Relaxed structures from a DFT study of the aqueous equilibrium [WF6(H2O)] + F⁻ ⇌ [WF7]⁻ + H2O

They can include metastable forms and fragments. Learned potentials proposed many of the starting structures.

A dissolved species (6 F, 2 H, 1 O and 1 W atoms, singlet), relaxed in B3LYP-D4 in a continuum of water:
10
pbc="F F F"
W -0.355 0.436 0.335
F -0.542 1.028 2.111
F 0.251 1.599 -1.002
F 1.445 0.599 0.877
F -1.806 1.638 0.276
F -1.532 -0.427 -0.858
F -0.486 -1.22 1.209
O 0.845 -0.869 -0.985
H 0.432 -1.702 -1.28
H 1.747 -1.081 -0.681

A dissolved species (6 F and 1 W atoms, singlet), relaxed in B3LYP-D4 in a continuum of water:
7
pbc="F F F"
W 0 0 0
F 0.359 1.259 1.308
F -0.269 -1.284 1.306
F -1.797 0.44 0.062
F 1.797 -0.44 -0.063
F -0.358 -1.26 -1.307
F 0.269 1.284 -1.306

A dissolved species (6 F, 4 H, 2 O and 1 W atoms, singlet), relaxed in B3LYP-D4 in a continuum of water:
13
pbc="F F F"
W -0.241 0.322 0.333
F -0.904 2.01 -0.198
F -0.516 -0.131 2.148
F -2.135 0.094 0.487
F 0.87 1.579 1.252
F 1.078 0.513 -1.008
F -0.301 -1.528 -0.052
O 1.67 -0.743 1.108
O -1.176 0.098 -1.781
H 2.368 -0.107 1.347
H 2.075 -1.358 0.469
H -2.091 -0.232 -1.739
H -0.697 -0.516 -2.367

A dissolved species (6 F, 2 H, 1 O and 1 W atoms, singlet), relaxed in B3LYP-D4 in a continuum of water:
10
pbc="F F F"
W -0.472 0.293 -0.335
F -1.518 -0.117 1.16
F -0.408 -1.511 -0.889
F 1.076 0.382 -1.386
F -2.137 0.065 -1.191
F -0.792 1.939 -1.189
F 0.272 1.531 0.884
O 0.952 -0.783 0.958
H 1.624 -0.238 1.408
H 1.404 -1.56 0.58

A dissolved species with 12 outer waters (6 F, 26 H, 13 O and 1 W atoms, singlet), relaxed in B3LYP-D4 in a continuum of water:
46
pbc="F F F"
W 0.195 2.661 -2.09
F -0.546 2.376 -0.383
F -0.658 1.139 -2.863
F 1.317 2.423 -3.583
F -1.592 3.232 -2.368
F 0.346 4.449 -2.705
F 1.612 3.364 -1.052
O 1.301 0.992 -1.483
H 2.095 1.134 -0.845
H 0.758 0.2 -1.117
O -0.492 -1.589 -3.862
H 0.234 -2.085 -3.455
H -0.415 -0.693 -3.489
O -2.996 -2.3 -2.928
H -2.989 -3.202 -2.571
H -2.089 -2.159 -3.294
O 1.925 1.971 2.325
H 1.154 1.342 2.323
H 2.377 1.823 3.168
O -0.086 -0.874 -0.426
H 0.133 -1.787 -0.666
H -1.042 -0.736 -0.676
O 3.26 1.271 0.14
H 2.829 1.519 1.011
H 3.711 0.426 0.293
O -2.661 -0.364 -1.051
H -2.895 -1.085 -1.692
H -2.631 0.446 -1.583
O -0.164 0.267 2.127
H -0.218 -0.451 2.809
H -0.035 -0.203 1.274
O -3.21 -1.874 3.279
H -3.459 -2.642 2.742
H -3.195 -1.111 2.646
O -2.943 0.324 1.656
H -2.962 0.053 0.714
H -1.984 0.433 1.847
O -0.497 -1.769 3.912
H -0.03 -2.519 3.481
H -1.454 -1.909 3.72
O 0.958 -3.808 2.654
H 0.426 -4.34 2.042
H 1.633 -3.397 2.091
O 4.86 3.321 -0.909
H 5.776 3.141 -0.651
H 4.341 2.587 -0.513

A dissolved species with 12 outer waters (6 F, 26 H, 13 O and 1 W atoms, singlet), relaxed in B3LYP-D4 in a continuum of water:
46
pbc="F F F"
W -1.865 2.319 -1.838
F -3.256 2.306 -0.563
F -2.132 0.464 -2.161
F -0.219 1.943 -2.676
F -3.379 2.271 -2.985
F -1.67 3.834 -2.967
F -1.223 3.675 -0.673
O -0.895 1.328 -0.301
H -0.096 1.803 0.186
H -0.566 0.348 -0.481
O 0.026 -0.976 -0.605
H -0.63 -1.674 -0.862
H 0.31 -1.243 0.309
O 2.58 -1.063 -1.52
H 1.602 -1.03 -1.375
H 2.703 -1.195 -2.472
O -2.073 -2.436 1.792
H -2.274 -1.475 1.821
H -2.055 -2.668 0.839
O -2.31 0.363 2.009
H -2.032 0.789 1.174
H -3.125 0.814 2.273
O 1.095 2.266 0.915
H 1.899 1.979 0.403
H 1.112 3.255 0.954
O 3.251 1.393 -0.464
H 3.487 1.991 -1.189
H 3.05 0.528 -0.899
O 0.64 -1.827 1.926
H -0.285 -2.162 2.005
H 0.635 -0.961 2.403
O 0.308 0.662 3.074
H -0.651 0.622 2.877
H 0.66 1.271 2.388
O -1.615 -3.091 -0.922
H -2.214 -3.288 -1.657
H -0.914 -3.796 -0.929
O 0.45 -4.835 -0.736
H 1.201 -4.286 -0.39
H 0.771 -5.208 -1.571
O 2.431 -3.25 0.326
H 2.635 -2.579 -0.359
H 1.879 -2.759 0.974
O 0.911 4.988 0.987
H 0.187 5.114 0.352
H 1.658 5.477 0.608

A dissolved species with 12 outer waters (6 F, 28 H, 14 O and 1 W atoms, singlet), relaxed in B3LYP-D4 in a continuum of water:
49
pbc="F F F"
W -0.722 1.546 -0.013
F -1.57 2.926 -1.026
F -0.913 1.643 1.884
F -2.589 1.273 0.321
F 0.207 3.159 0.452
F 0.566 1.562 -1.439
F -0.655 -0.333 0.263
O 1.245 0.928 0.855
O -1.555 0.551 -1.815
H 1.9 1.67 1.029
H 1.721 0.288 0.234
H -2.39 0.025 -1.609
H -0.896 -0.132 -2.137
O -5.593 1.152 -1.458
H -4.971 0.391 -1.432
H -6.403 0.794 -1.849
O 0.226 -1.342 -2.412
H 0.462 -1.519 -3.335
H 1.066 -1.08 -1.962
O -0.051 -3.58 -0.64
H -0.482 -3.271 0.19
H -0.088 -2.823 -1.262
O 3.116 2.785 1.136
H 3.233 2.929 0.161
H 3.955 2.418 1.454
O -3.707 -0.896 -1.331
H -3.653 -1.292 -0.418
H -3.801 -1.641 -1.943
O -1.072 -2.8 1.828
H -1.098 -3.546 2.446
H -0.422 -2.158 2.215
O 2.398 -0.757 -0.806
H 2.563 -1.656 -0.408
H 3.245 -0.454 -1.167
O 0.74 -1.032 2.887
H 0.942 -0.327 2.238
H 1.589 -1.468 3.054
O -3.55 -1.818 1.184
H -2.662 -2.171 1.44
H -4.174 -2.529 1.392
O 2.506 -3.221 0.248
H 3.115 -3.84 -0.182
H 1.603 -3.465 -0.087
O 2.186 5.099 2.385
H 2.94 5.539 2.805
H 2.568 4.297 1.961
O 3.015 3.054 -1.561
H 2.214 2.51 -1.676
H 3.695 2.614 -2.093

A dissolved species with 12 outer waters (6 F, 28 H, 14 O and 1 W atoms, singlet), relaxed in B3LYP-D4 in a continuum of water:
49
pbc="F F F"
W 2.212 1.72 0.542
F 2.775 2.999 -0.747
F 2.448 2.334 2.329
F 0.954 3.181 0.776
F 4.133 1.829 0.725
F 2.72 0.361 -0.68
F 0.756 0.707 1.206
O 2.935 -0.043 1.792
O 0.723 1.624 -1.071
H 3.9 -0.006 1.906
H 2.719 -0.962 1.414
H -0.213 1.796 -0.732
H 0.65 0.705 -1.487
O -0.253 -2.19 1.918
H -0.79 -1.68 1.265
H 0.009 -1.558 2.627
O -1.76 1.774 -0.21
H -1.816 2.257 0.646
H -2.416 2.185 -0.833
O -1.489 3.122 2.187
H -0.544 3.213 1.97
H -1.511 2.532 2.957
O -3.528 2.754 -2.005
H -3.236 3.586 -2.408
H -3.496 2.085 -2.737
O 0.177 -0.737 -2.079
H 0.863 -1.451 -2.024
H -0.516 -0.964 -1.413
O 2.224 -2.399 0.919
H 1.285 -2.415 1.261
H 2.685 -3.118 1.377
O 0.855 -0.516 3.85
H 1.203 -1.024 4.599
H 1.64 -0.272 3.325
O -0.892 0.041 -4.452
H -0.859 -0.697 -5.08
H -0.486 -0.308 -3.618
O -3.448 0.853 -3.955
H -2.529 0.521 -4.128
H -3.951 0.072 -3.681
O 2.041 -2.702 -1.813
H 2.185 -2.636 -0.839
H 2.891 -2.46 -2.211
O -1.698 -0.936 -0.074
H -2.574 -1.316 -0.236
H -1.825 0.049 -0.065
O -1.651 -4.354 2.911
H -2.328 -4 3.507
H -1.174 -3.558 2.574

A dissolved species (7 F and 1 W atoms, charge -1, singlet), relaxed in B3LYP-D4 in a continuum of water:
8
pbc="F F F"
W 0.014 0.043 0.037
F 0.275 -1.838 0.27
F -0.56 1.582 -0.913
F 0.586 -0.382 -1.742
F -1.013 -0.283 1.601
F 1.901 -0.052 0.243
F -1.647 -0.569 -0.701
F 0.444 1.498 1.204

A dissolved species (7 F and 1 W atoms, charge -1, singlet), relaxed in B3LYP-D4 in a continuum of water:
8
pbc="F F F"
W 0.054 0.002 -0.02
F 1.855 0.231 -0.625
F 0.889 -1.678 0.289
F -1.269 -1.204 -0.684
F -0.118 0.612 -1.811
F -1.467 1.168 0.086
F -0.673 -0.515 1.676
F 0.729 1.384 1.089

A dissolved species (7 F and 1 W atoms, charge -1, singlet), relaxed in B3LYP-D4 in a continuum of water:
8
pbc="F F F"
W 0.045 0.024 0.023
F 0.154 -1.772 0.64
F -0.701 1.494 -0.925
F 0.78 -0.78 -1.534
F -1.315 0.508 1.259
F 1.563 1.119 -0.356
F -1.521 -0.772 -0.782
F 0.993 0.18 1.674

A dissolved species (7 F and 1 W atoms, charge -1, singlet), relaxed in B3LYP-D4 in a continuum of water:
8
pbc="F F F"
W 0 0 0
F 0.55 1.74 -0.61
F 0.409 -0.129 -1.877
F 1.772 -0.425 0.41
F -0.051 1.201 1.504
F -0.308 -1.819 -0.552
F -1.772 0.425 -0.41
F -0.6 -0.994 1.535

A dissolved species (7 F and 1 W atoms, charge -1, singlet), relaxed in B3LYP-D4 in a continuum of water:
8
pbc="F F F"
W -0.046 0.028 -0.015
F 1.206 1.357 -0.544
F -1.078 1.636 -0.046
F -0.153 0.51 1.818
F 1.617 -0.674 0.672
F 0.66 -0.821 -1.564
F -1.613 -0.386 -1.021
F -0.594 -1.65 0.701

A dissolved species with 12 outer waters (7 F, 24 H, 12 O and 1 W atoms, charge -1, singlet), relaxed in B3LYP-D4 in a continuum of water:
44
pbc="F F F"
W -2.575 -0.573 2.107
F -2.258 -2.395 1.54
F -2.574 1.282 1.694
F -1.003 -0.366 1.022
F -4.202 -1.423 2.553
F -1.237 -1.117 3.324
F -3.468 -0.549 0.412
F -3.095 0.275 3.73
O -0.828 -3.171 -0.838
H -1.339 -2.857 -0.071
H -0.784 -2.399 -1.467
O 1.806 -0.863 0.973
H 0.899 -0.729 1.297
H 1.845 -1.819 0.714
O 1.333 0.457 -1.414
H 1.553 -0.034 -0.586
H 2.048 1.132 -1.499
O 1.705 -3.467 0.166
H 0.803 -3.418 -0.241
H 2.304 -3.658 -0.572
O 1.897 3.287 2.302
H 1.626 3.682 1.439
H 2.349 4.002 2.776
O -2.688 0.696 -2.094
H -3.134 0.274 -1.34
H -2.052 1.315 -1.669
O -0.628 -1.13 -2.605
H 0.127 -0.582 -2.299
H -1.407 -0.536 -2.494
O 3.253 2.449 -1.183
H 2.599 3.141 -0.946
H 3.489 2.049 -0.312
O -0.707 2.137 -0.717
H -1.027 1.852 0.154
H 0.01 1.487 -0.946
O 1.151 4.094 -0.234
H 0.862 4.991 -0.459
H 0.386 3.497 -0.434
O 3.586 1.295 1.34
H 3.014 0.503 1.259
H 3.014 1.974 1.768
O -2.106 -5.311 -2.034
H -2.874 -4.945 -2.498
H -1.673 -4.529 -1.615

A dissolved species with 12 outer waters (7 F, 24 H, 12 O and 1 W atoms, charge -1, singlet), relaxed in B3LYP-D4 in a continuum of water:
44
pbc="F F F"
W 0.647 -2.599 1.057
F 1.251 -4.398 0.991
F -0.189 -1.038 0.41
F 1.191 -2.637 -0.796
F -0.298 -3.33 2.522
F 2.531 -2.348 1.164
F -0.906 -3.36 0.212
F 0.902 -1.333 2.48
O 1.322 -1.122 -5.292
H 1.088 -0.921 -4.355
H 2.044 -0.51 -5.5
O -3.126 -1.804 -0.746
H -2.422 -2.456 -0.588
H -3.294 -1.419 0.151
O -2.412 1.719 1.823
H -2.951 2.402 2.252
H -2.308 2.01 0.871
O 2.377 1.323 -1.566
H 2.865 0.881 -0.831
H 1.784 0.636 -1.949
O 0.702 2.845 -0.022
H 1.307 2.313 -0.598
H 0.645 2.339 0.816
O -1.914 2.43 -0.713
H -1.947 1.621 -1.274
H -0.95 2.603 -0.565
O -1.966 0.113 -2.249
H -2.477 0.19 -3.069
H -2.419 -0.599 -1.716
O 0.659 -0.575 -2.668
H 0.804 -1.347 -2.093
H -0.291 -0.33 -2.532
O -3.483 -0.801 1.772
H -3.141 0.127 1.819
H -4.416 -0.739 2.028
O 2.977 2.082 2.602
H 3.297 1.84 3.484
H 2.001 1.995 2.654
O 0.25 1.47 2.444
H 0.385 0.509 2.389
H -0.722 1.599 2.327
O 3.735 0.298 0.622
H 3.472 0.898 1.361
H 3.395 -0.576 0.871
